Relaxed structures: Pnma TiSi(001) on P63mc MgTe(11-20)

5 cells of TiSi(001) on 2 of MgTe(11-20), with [1-10] along [0001]; the film is strained by +4.3% and −4.5% in the plane and +0.3% along its normal. The learned potential PET-MAD placed the film on the substrate, for up to three pairs of terminations. DFT then relaxed up to 6 Å on each side of the interface, with the rest of the substrate held and the rest of the film rigid, and the same atoms of each slab alone.

The interface (32 Mg, 50 Si, 32 Te and 50 Ti atoms), relaxed in r2SCAN+rVV10:
164
Lattice="7.4361 0 0 0 15.7768 0 0 0 43.2" pbc="T T F"
Te 4.574 1.471 7.061
Te 0.86 6.428 7.064
Te 4.574 9.36 7.061
Te 0.86 14.316 7.064
Mg 7.114 0.871 7.782
Mg 3.399 7.025 7.784
Mg 7.114 8.76 7.782
Mg 3.399 14.914 7.784
Mg 3.771 2.609 9.447
Mg 0.056 5.284 9.444
Mg 3.771 10.497 9.447
Mg 0.056 13.173 9.444
Te 0.951 2.617 9.518
Te 4.671 5.275 9.515
Te 0.951 10.505 9.518
Te 4.671 13.163 9.515
Mg 0.02 1.315 11.794
Te 4.665 1.315 11.794
Te 0.947 6.574 11.794
Mg 3.738 6.574 11.794
Mg 0.02 9.203 11.794
Te 4.665 9.203 11.794
Te 0.947 14.462 11.794
Mg 3.738 14.462 11.794
Te 0.947 2.63 14.071
Mg 3.738 2.63 14.071
Mg 0.02 5.259 14.071
Te 4.665 5.259 14.071
Te 0.947 10.518 14.071
Mg 3.738 10.518 14.071
Mg 0.02 13.147 14.071
Te 4.665 13.147 14.071
Mg 0.02 1.315 16.348
Te 4.665 1.315 16.348
Te 0.947 6.574 16.348
Mg 3.738 6.574 16.348
Mg 0.02 9.203 16.348
Te 4.665 9.203 16.348
Te 0.947 14.462 16.348
Mg 3.738 14.462 16.348
Mg 7.347 5.091 18.435
Te 1.136 10.691 18.468
Te 4.58 5.128 18.566
Mg 3.939 10.69 18.622
Te 0.853 2.492 18.678
Mg 3.647 2.495 18.666
Mg 0.06 13.269 18.74
Te 4.696 13.352 18.72
Mg 0.31 9.123 20.528
Te 0.881 6.467 20.575
Mg 3.662 6.768 20.588
Te 5.015 9.192 20.734
Mg 7.191 1.213 20.915
Te 4.418 1.401 21.108
Te 0.871 14.421 21.185
Mg 3.676 14.46 21.15
Mg 6.7 5.693 22.737
Te 0.513 3.008 22.918
Te 1.982 9.619 22.866
Te 4.797 12.471 22.855
Te 3.892 5.965 23.197
Mg 3.4 3.005 23.343
Mg 5.595 9.497 23.574
Mg 0.01 13.217 23.619
Ti 1.955 7.654 25.004
Ti 3.27 11.036 25.044
Si 3.943 0.733 25.063
Ti 6.316 1.518 25.135
Si 6.993 7.051 25.056
Si 0.788 10.245 25.051
Si 5.39 3.879 25.243
Si 2.358 13.438 25.154
Ti 4.744 14.106 25.162
Ti 0.322 4.567 25.259
Si 6.991 14.917 25.979
Si 2.52 5.363 26.15
Si 3.986 8.632 26.062
Si 5.494 11.744 26.092
Si 1.05 2.256 26.189
Ti 4.925 6.146 26.243
Ti 6.393 9.242 26.324
Ti 3.469 2.91 26.404
Ti 0.472 12.439 26.383
Ti 1.986 15.615 26.373
Ti 4.778 0.261 27.534
Ti 0.327 6.557 27.542
Ti 1.784 9.73 27.454
Ti 3.302 12.896 27.545
Si 7.188 0.925 27.649
Ti 6.311 3.368 27.607
Si 2.726 7.281 27.593
Si 4.188 10.449 27.614
Si 5.714 13.602 27.614
Si 1.255 4.106 27.707
Si 4.213 2.531 28.732
Si 5.696 5.698 28.671
Si 7.183 8.851 28.686
Si 1.242 11.992 28.708
Si 2.736 15.153 28.717
Ti 1.802 1.823 28.807
Ti 3.304 5.012 28.799
Ti 4.766 8.162 28.765
Ti 6.245 11.32 28.771
Ti 0.328 14.458 28.776
Ti 1.949 7.701 30.031
Ti 3.435 10.849 30.039
Ti 4.926 14.006 30.041
Ti 6.407 1.394 30.057
Ti 0.45 4.554 30.069
Si 4.01 0.686 30.16
Si 5.497 3.842 30.16
Si 6.984 6.997 30.16
Si 1.035 10.152 30.16
Si 2.522 13.308 30.16
Si 1.034 2.264 31.192
Si 2.522 5.42 31.192
Si 4.009 8.575 31.192
Si 5.496 11.73 31.192
Si 6.983 14.886 31.192
Ti 3.431 2.972 31.296
Ti 4.918 6.127 31.296
Ti 6.405 9.283 31.296
Ti 0.456 12.438 31.296
Ti 1.943 15.593 31.296
Ti 4.795 0.251 32.561
Si 7.187 0.958 32.632
Ti 6.282 3.407 32.561
Si 1.238 4.113 32.632
Ti 0.333 6.562 32.561
Si 2.726 7.268 32.632
Ti 1.82 9.717 32.561
Si 4.213 10.424 32.632
Ti 3.308 12.873 32.561
Si 5.7 13.579 32.632
Si 4.223 2.529 33.698
Si 5.711 5.684 33.698
Si 7.198 8.84 33.698
Si 1.249 11.995 33.698
Si 2.736 15.15 33.698
Ti 1.818 1.83 33.767
Ti 3.305 4.985 33.767
Ti 4.792 8.14 33.767
Ti 6.279 11.296 33.767
Ti 0.33 14.451 33.767
Ti 6.418 1.356 35.002
Ti 0.47 4.511 35.002
Ti 1.957 7.666 35.002
Ti 3.444 10.822 35.002
Ti 4.931 13.977 35.002
Si 4.001 0.689 35.264
Si 5.488 3.844 35.264
Si 6.976 6.999 35.264
Si 1.027 10.155 35.264
Si 2.514 13.31 35.264
Ti 3.222 3.078 36.085
Ti 4.709 6.234 36.085
Ti 6.197 9.389 36.085
Ti 0.248 12.544 36.085
Ti 1.735 15.7 36.085
Si 0.925 2.296 36.202
Si 2.412 5.451 36.202
Si 3.9 8.607 36.202
Si 5.387 11.762 36.202
Si 6.874 14.917 36.202

The strained slab of Pnma TiSi(001) alone (50 Si and 50 Ti atoms), relaxed in r2SCAN+rVV10:
100
Lattice="7.4361 0 0 0 15.7768 0 0 0 25.6" pbc="T T F"
Si 3.87 0.75 7.222
Si 5.357 3.906 7.222
Si 6.845 7.061 7.222
Si 0.896 10.216 7.222
Si 2.383 13.372 7.222
Ti 6.165 1.536 7.361
Ti 0.216 4.691 7.362
Ti 1.703 7.846 7.361
Ti 3.19 11.002 7.362
Ti 4.677 14.157 7.362
Si 0.986 2.307 8.166
Si 2.473 5.462 8.166
Si 3.961 8.617 8.165
Si 5.448 11.773 8.166
Si 6.935 14.928 8.165
Ti 3.438 2.957 8.472
Ti 4.925 6.112 8.472
Ti 6.413 9.268 8.472
Ti 0.464 12.423 8.472
Ti 1.951 15.578 8.472
Ti 4.779 0.27 9.688
Ti 6.266 3.425 9.688
Ti 0.317 6.58 9.688
Ti 1.804 9.736 9.688
Ti 3.292 12.891 9.688
Si 7.185 0.975 9.754
Si 1.236 4.131 9.754
Si 2.724 7.286 9.754
Si 4.211 10.441 9.754
Si 5.698 13.597 9.754
Si 4.203 2.553 10.841
Si 5.691 5.708 10.841
Si 7.178 8.864 10.841
Si 1.229 12.019 10.841
Si 2.716 15.175 10.841
Ti 1.8 1.859 10.886
Ti 3.288 5.014 10.886
Ti 4.775 8.169 10.886
Ti 6.262 11.325 10.886
Ti 0.313 14.48 10.886
Ti 6.402 1.407 12.172
Ti 0.453 4.562 12.172
Ti 1.94 7.717 12.172
Ti 3.428 10.873 12.172
Ti 4.915 14.028 12.172
Si 4.005 0.703 12.285
Si 5.492 3.858 12.285
Si 6.979 7.013 12.285
Si 1.03 10.169 12.285
Si 2.518 13.324 12.285
Si 1.03 2.28 13.316
Si 2.517 5.436 13.316
Si 4.004 8.591 13.316
Si 5.492 11.747 13.316
Si 6.979 14.902 13.316
Ti 3.426 2.988 13.42
Ti 4.913 6.144 13.42
Ti 6.4 9.299 13.42
Ti 0.452 12.454 13.42
Ti 1.939 15.61 13.42
Ti 4.79 0.268 14.686
Ti 6.277 3.423 14.686
Ti 0.329 6.578 14.686
Ti 1.816 9.734 14.686
Ti 3.303 12.889 14.686
Si 7.183 0.974 14.757
Si 1.234 4.129 14.757
Si 2.721 7.285 14.757
Si 4.208 10.44 14.757
Si 5.695 13.595 14.757
Si 4.219 2.545 15.823
Si 5.706 5.701 15.823
Si 7.193 8.856 15.823
Si 1.244 12.011 15.823
Si 2.731 15.167 15.823
Ti 1.813 1.846 15.891
Ti 3.3 5.001 15.891
Ti 4.787 8.157 15.891
Ti 6.275 11.312 15.891
Ti 0.326 14.467 15.891
Ti 6.414 1.372 17.126
Ti 0.465 4.527 17.126
Ti 1.952 7.683 17.126
Ti 3.439 10.838 17.126
Ti 4.926 13.993 17.126
Si 3.997 0.705 17.388
Si 5.484 3.86 17.388
Si 6.971 7.016 17.388
Si 1.022 10.171 17.388
Si 2.509 13.326 17.388
Ti 3.217 3.094 18.209
Ti 4.705 6.25 18.209
Ti 6.192 9.405 18.209
Ti 0.243 12.56 18.209
Ti 1.73 15.716 18.209
Si 0.92 2.312 18.326
Si 2.408 5.468 18.326
Si 3.895 8.623 18.326
Si 5.382 11.778 18.326
Si 6.869 14.934 18.326
